Relaxed point defects in Nb5B6 (Cmmm)

Each is one defect in a periodic cell, named by the atoms that it adds and removes. Nearby atoms may have rearranged, and its site needn't be the most stable one. Unless it was free, the lattice is the bulk crystal's, which may come from another functional.

Ca in place of one Nb atom (B54CaNb44), relaxed in r2SCAN:
99
Lattice="9.4618 0 0 0 0 -9.9161 -4.7309 11.4011 0" pbc="T T T"
Nb 3.166 0.002 -9.915
Nb 6.301 0.002 -9.915
Nb -3.145 8.792 -9.915
Nb 3.151 8.793 -9.915
B 4.733 0.907 -8.252
B 3.155 1.864 -8.254
B 6.311 1.864 -8.255
Nb 0.003 4.433 -8.258
Nb 3.156 4.432 -8.263
Nb 6.311 4.432 -8.263
Nb -1.575 6.972 -8.263
Nb 1.58 6.972 -8.263
Nb 4.733 6.971 -8.258
B -1.575 9.541 -8.254
B 1.58 9.54 -8.254
B 0.002 10.497 -8.252
B 1.596 0.909 -8.232
B 7.871 0.909 -8.232
B 0.003 1.885 -8.234
B 4.734 9.519 -8.234
B -3.135 10.495 -8.232
B 3.14 10.495 -8.232
Nb 0.003 0.001 -6.583
Nb 3.162 0.001 -6.596
Nb 6.305 0.001 -6.596
Nb 1.587 2.617 -6.599
Nb 4.733 2.607 -6.606
Nb 7.881 2.617 -6.599
B -1.575 5.191 -6.61
B 1.58 5.191 -6.61
B 4.733 5.185 -6.612
B 0.002 6.219 -6.612
B 3.156 6.213 -6.61
B 6.311 6.213 -6.61
Nb -3.144 8.786 -6.599
Nb 0.003 8.797 -6.606
Nb 3.15 8.786 -6.599
B 1.582 0.907 -4.957
B 4.734 0.906 -4.957
B 7.885 0.907 -4.957
B 0.003 1.87 -4.957
B 3.159 1.864 -4.957
B 6.307 1.864 -4.957
Nb 0.002 4.443 -4.957
Nb 3.156 4.432 -4.957
Nb 6.311 4.432 -4.957
Nb -1.575 6.972 -4.957
Nb 1.58 6.972 -4.957
Nb 4.733 6.96 -4.957
B -1.572 9.54 -4.957
B 1.576 9.54 -4.957
B 4.734 9.534 -4.957
B -3.149 10.497 -4.957
B 0.003 10.498 -4.957
B 3.154 10.496 -4.957
Nb 0.003 0.001 -3.332
Nb 3.162 0.001 -3.318
Nb 6.305 0.001 -3.318
Nb 1.587 2.617 -3.315
Nb 4.733 2.607 -3.309
Nb 7.881 2.618 -3.315
B -1.575 5.191 -3.304
B 1.58 5.191 -3.304
B 4.733 5.185 -3.303
B 0.002 6.219 -3.303
B 3.156 6.213 -3.304
B 6.311 6.213 -3.304
Nb -3.144 8.786 -3.315
Nb 0.003 8.797 -3.308
Nb 3.15 8.786 -3.315
B 1.596 0.909 -1.682
B 4.733 0.907 -1.662
B 7.871 0.909 -1.682
B 0.003 1.885 -1.681
B 3.156 1.864 -1.66
B 6.311 1.864 -1.66
Nb 0.002 4.433 -1.657
Nb 3.156 4.432 -1.651
Nb 6.311 4.432 -1.651
Nb -1.575 6.972 -1.651
Nb 1.58 6.972 -1.651
Nb 4.733 6.971 -1.657
B -1.575 9.541 -1.66
B 1.58 9.541 -1.66
B 4.734 9.519 -1.68
B -3.135 10.495 -1.682
B 0.002 10.497 -1.662
B 3.14 10.495 -1.682
Ca 0.003 0.001 0.001
Nb 1.586 2.611 0.001
Nb 4.733 2.602 0.001
Nb 7.882 2.611 0.001
B -1.572 5.19 0.001
B 1.577 5.19 0.001
B 4.733 5.187 0.001
B 0.002 6.217 0.001
B 3.159 6.213 0.001
B 6.308 6.213 0.001
Nb 0.003 8.802 0.001

Ca in place of one B atom (B53CaNb45), relaxed in r2SCAN:
99
Lattice="9.4618 0 0 0 0 -9.9161 -4.7309 11.4011 0" pbc="T T T"
B 1.714 0.812 -8.263
B 7.748 0.812 -8.263
B 4.731 0.893 -8.263
B 3.16 1.846 -8.263
B 6.302 1.846 -8.263
Ca 0 2.391 -8.263
Nb 3.148 4.422 -8.263
Nb 6.314 4.422 -8.263
Nb 0 4.711 -8.263
Nb -1.588 6.989 -8.263
Nb 1.588 6.989 -8.263
Nb 4.731 6.963 -8.263
B -1.568 9.515 -8.263
B 1.568 9.515 -8.263
B 4.731 9.538 -8.263
B -3.133 10.472 -8.263
B 0 10.486 -8.263
B 3.133 10.472 -8.263
Nb 4.731 2.577 -6.608
B -1.598 5.22 -6.588
B 1.598 5.22 -6.588
B 4.731 5.186 -6.61
B 3.158 6.219 -6.605
B 6.304 6.219 -6.605
B 0 6.268 -6.567
Nb -3.152 8.791 -6.607
Nb 0 8.795 -6.601
Nb 3.152 8.791 -6.607
Nb -1.563 11.377 -6.595
Nb 1.563 11.377 -6.595
Nb 4.731 11.38 -6.608
Nb 1.737 2.619 -6.462
Nb 7.725 2.619 -6.462
B 0 1.851 -4.986
Nb 0 4.428 -4.971
Nb 4.731 6.971 -4.956
B 4.731 9.551 -4.967
B -3.151 10.487 -4.954
B 3.151 10.487 -4.954
B 1.581 0.881 -4.946
B 4.731 0.879 -4.939
B 7.881 0.881 -4.946
B 3.182 1.828 -4.912
B 6.28 1.828 -4.912
Nb 3.162 4.428 -4.948
Nb 6.3 4.428 -4.948
Nb -1.585 6.973 -4.946
Nb 1.585 6.973 -4.946
B -1.578 9.522 -4.948
B 1.578 9.522 -4.948
B 0 10.472 -4.943
Nb 0 0.002 -3.305
Nb 1.577 2.588 -3.305
Nb 4.731 2.597 -3.305
Nb 7.885 2.588 -3.305
B -1.577 5.179 -3.305
B 1.577 5.179 -3.305
B 4.731 5.186 -3.305
B 0 6.204 -3.305
B 3.157 6.215 -3.305
B 6.305 6.215 -3.305
Nb -3.161 8.793 -3.305
Nb 0 8.78 -3.305
Nb 3.161 8.793 -3.305
Nb -1.568 11.373 -3.305
Nb 1.568 11.373 -3.305
B 1.581 0.881 -1.664
B 4.731 0.879 -1.671
B 7.881 0.881 -1.664
B 3.182 1.828 -1.699
B 6.28 1.828 -1.699
Nb 3.162 4.428 -1.662
Nb 6.3 4.428 -1.662
Nb -1.585 6.973 -1.665
Nb 1.585 6.973 -1.665
Nb 4.731 6.971 -1.654
B -1.578 9.522 -1.663
B 1.578 9.522 -1.663
B -3.151 10.487 -1.657
B 0 10.472 -1.668
B 3.151 10.487 -1.657
B 0 1.851 -1.625
Nb 0 4.428 -1.64
B 4.731 9.551 -1.644
Nb 1.737 2.619 -0.149
Nb 7.725 2.619 -0.149
Nb 4.731 2.577 -0.003
B -1.598 5.22 -0.023
B 1.598 5.22 -0.023
B 4.731 5.186 -0.001
B 3.158 6.219 -0.006
B 6.304 6.219 -0.006
B 0 6.268 -0.043
Nb -3.152 8.791 -0.004
Nb 0 8.795 -0.01
Nb 3.152 8.791 -0.004
Nb -1.563 11.377 -0.016
Nb 1.563 11.377 -0.016
Nb 4.731 11.38 -0.003
